Relaxed surfaces of TiNiGe (Pnma)

Miller indices refer to the conventional cell with roughly a = 6.2 Å, b = 3.7 Å, c = 7.1 Å. A slab's termination, or an adsorbate's site, needn't be the most stable one. Unless it was free, the lattice is the bulk crystal's, which may come from another functional.

A (210) slab (12 Ge, 12 Ni and 12 Ti atoms), relaxed in RPBE:
36
Lattice="7.2246 0 0 0 9.8524 0 0 0 20.8261" pbc="T T F"
Ge 0.894 0.346 7.294
Ge 2.718 5.272 7.294
Ti 2.205 2.716 7.708
Ti 1.408 7.642 7.708
Ni 0.485 4.777 8.072
Ni 3.127 9.704 8.072
Ni 6.854 2.179 8.236
Ni 3.983 7.105 8.236
Ge 4.532 1.736 8.304
Ge 6.305 6.662 8.304
Ti 4.961 4.345 8.435
Ti 5.876 9.272 8.435
Ge 0.854 3.28 9.897
Ge 2.758 8.206 9.897
Ti 1.407 0.679 10.034
Ti 2.206 5.606 10.034
Ni 3.179 2.631 10.245
Ni 0.433 7.557 10.245
Ni 4.046 0.273 10.581
Ni 6.791 5.2 10.581
Ti 5.818 2.225 10.792
Ti 5.019 7.151 10.792
Ge 4.467 4.55 10.929
Ge 6.37 9.477 10.929
Ti 1.349 3.485 12.391
Ti 2.263 8.411 12.391
Ge 2.692 1.169 12.522
Ge 0.92 6.095 12.522
Ni 0.371 0.726 12.59
Ni 3.241 5.652 12.59
Ni 4.097 3.053 12.754
Ni 6.74 7.979 12.754
Ti 5.02 0.189 13.118
Ti 5.817 5.115 13.118
Ge 6.33 2.558 13.532
Ge 4.506 7.484 13.532

A (210) slab with N added as an adsorbate (12 Ge, 1 N, 12 Ni and 12 Ti atoms), relaxed in RPBE with the first 18 atoms held:
37
Lattice="7.2246 0 0 0 9.8524 0 0 0 20.8261" pbc="T T F"
Ge 0.894 0.346 6.044
Ge 2.718 5.272 6.044
Ti 2.205 2.716 6.458
Ti 1.408 7.642 6.458
Ni 0.485 4.777 6.822
Ni 3.127 9.704 6.822
Ni 6.854 2.179 6.986
Ni 3.983 7.105 6.986
Ge 4.532 1.736 7.054
Ge 6.305 6.662 7.054
Ti 4.961 4.345 7.185
Ti 5.876 9.272 7.185
Ge 0.854 3.28 8.647
Ge 2.758 8.206 8.647
Ti 1.407 0.679 8.784
Ti 2.206 5.606 8.784
Ni 3.179 2.631 8.995
Ni 0.433 7.557 8.995
Ni 6.8 5.196 9.329
Ni 4.048 0.238 9.365
Ti 5.039 7.146 9.524
Ti 5.821 2.237 9.554
Ge 4.474 4.551 9.666
Ge 6.365 9.484 9.703
Ge 2.662 1.329 11.085
Ti 1.3 3.558 11.16
Ni 3.229 5.621 11.318
Ge 0.924 6.156 11.264
Ti 2.313 8.479 11.267
Ni 0.391 0.718 11.364
Ni 4.123 3.091 11.538
Ni 6.725 8.017 11.528
Ti 5.875 5.029 11.847
Ti 4.93 0.164 11.936
Ge 6.343 2.519 12.316
Ge 4.632 7.243 12.391
N 3.581 8.862 12.651

A (210) slab with N added as an adsorbate (12 Ge, 1 N, 12 Ni and 12 Ti atoms), relaxed in RPBE with the first 18 atoms held:
37
Lattice="7.2246 0 0 0 9.8524 0 0 0 20.8261" pbc="T T F"
Ge 0.894 0.346 6.044
Ge 2.718 5.272 6.044
Ti 2.205 2.716 6.458
Ti 1.408 7.642 6.458
Ni 0.485 4.777 6.822
Ni 3.127 9.704 6.822
Ni 6.854 2.179 6.986
Ni 3.983 7.105 6.986
Ge 4.532 1.736 7.054
Ge 6.305 6.662 7.054
Ti 4.961 4.345 7.185
Ti 5.876 9.272 7.185
Ge 0.854 3.28 8.647
Ge 2.758 8.206 8.647
Ti 1.407 0.679 8.784
Ti 2.206 5.606 8.784
Ni 3.179 2.631 8.995
Ni 0.433 7.557 8.995
Ni 6.771 5.21 9.3
Ni 4.035 0.261 9.373
Ti 5.03 7.159 9.56
Ge 4.453 4.541 9.687
Ge 6.385 9.521 9.717
Ti 5.914 2.327 9.882
Ti 1.395 3.514 11.065
Ti 2.263 8.327 11.133
Ge 2.596 1.091 11.293
Ge 0.874 6.07 11.286
Ni 3.208 5.577 11.35
Ni 0.212 0.878 11.476
Ni 3.921 3.023 11.508
Ni 6.725 7.97 11.507
N 6.926 2.874 11.63
Ti 5.878 4.752 11.877
Ti 4.863 9.799 11.856
Ge 4.525 7.286 12.303
Ge 5.622 2.264 13.021

A (210) slab with O added as an adsorbate (12 Ge, 12 Ni, 1 O and 12 Ti atoms), relaxed in RPBE with the first 18 atoms held:
37
Lattice="7.2246 0 0 0 9.8524 0 0 0 20.8261" pbc="T T F"
Ge 0.894 0.346 6.044
Ge 2.718 5.272 6.044
Ti 2.205 2.716 6.458
Ti 1.408 7.642 6.458
Ni 0.485 4.777 6.822
Ni 3.127 9.704 6.822
Ni 6.854 2.179 6.986
Ni 3.983 7.105 6.986
Ge 4.532 1.736 7.054
Ge 6.305 6.662 7.054
Ti 4.961 4.345 7.185
Ti 5.876 9.272 7.185
Ge 0.854 3.28 8.647
Ge 2.758 8.206 8.647
Ti 1.407 0.679 8.784
Ti 2.206 5.606 8.784
Ni 3.179 2.631 8.995
Ni 0.433 7.557 8.995
Ni 4.055 0.239 9.337
Ni 6.807 5.194 9.342
Ti 5.028 7.159 9.532
Ti 5.823 2.234 9.55
Ge 4.476 4.555 9.67
Ge 6.368 9.488 9.693
Ge 2.675 1.305 11.094
Ti 1.317 3.549 11.151
Ni 3.257 5.628 11.341
Ge 0.951 6.164 11.262
Ti 2.363 8.486 11.257
Ni 0.401 0.69 11.364
Ni 4.135 3.078 11.529
Ni 6.752 8.026 11.526
Ti 5.917 4.975 11.842
Ti 4.937 0.179 11.901
Ge 6.348 2.478 12.322
Ge 4.699 7.208 12.368
O 3.63 8.812 12.744

A (210) slab with O added as an adsorbate (12 Ge, 12 Ni, 1 O and 12 Ti atoms), relaxed in RPBE with the first 18 atoms held:
37
Lattice="7.2246 0 0 0 9.8524 0 0 0 20.8261" pbc="T T F"
Ge 0.894 0.346 6.044
Ge 2.718 5.272 6.044
Ti 2.205 2.716 6.458
Ti 1.408 7.642 6.458
Ni 0.485 4.777 6.822
Ni 3.127 9.704 6.822
Ni 6.854 2.179 6.986
Ni 3.983 7.105 6.986
Ge 4.532 1.736 7.054
Ge 6.305 6.662 7.054
Ti 4.961 4.345 7.185
Ti 5.876 9.272 7.185
Ge 0.854 3.28 8.647
Ge 2.758 8.206 8.647
Ti 1.407 0.679 8.784
Ti 2.206 5.606 8.784
Ni 3.179 2.631 8.995
Ni 0.433 7.557 8.995
Ni 4.082 0.249 9.255
Ni 6.786 5.179 9.333
Ti 5.802 2.229 9.564
Ti 4.999 7.15 9.565
Ge 4.469 4.553 9.7
Ge 6.383 9.484 9.684
Ge 2.777 1.163 11.122
Ti 2.293 8.443 11.135
Ge 0.92 6.194 11.159
Ni 0.42 0.781 11.326
Ti 1.445 3.57 11.331
Ni 3.282 5.639 11.478
Ni 6.752 8.053 11.539
Ni 4.122 3.093 11.63
Ti 5.081 0.226 11.895
Ti 5.887 5.187 11.875
Ge 6.362 2.582 12.315
Ge 4.535 7.536 12.311
O 2.674 4.066 12.569
